Relaxed crystal structures

Pd6P (P21/c), relaxed in r2SCAN:
{"group": "P2_1/c", "cell": {"a": 5.68, "b": 9.539, "c": 8.28, "beta": 110.19}, "sites": [["Pd", "4e", 0.0296, 0.1325, 0.0686], ["Pd", "4e", 0.1208, 0.0807, 0.7517], ["Pd", "4e", 0.2118, 0.1331, 0.435], ["Pd", "4e", 0.2738, 0.6349, 0.0681], ["Pd", "4e", 0.367, 0.5809, 0.7511], ["Pd", "4e", 0.4592, 0.6351, 0.4341], ["P", "4e", 0.3763, 0.2383, 0.2511]]}
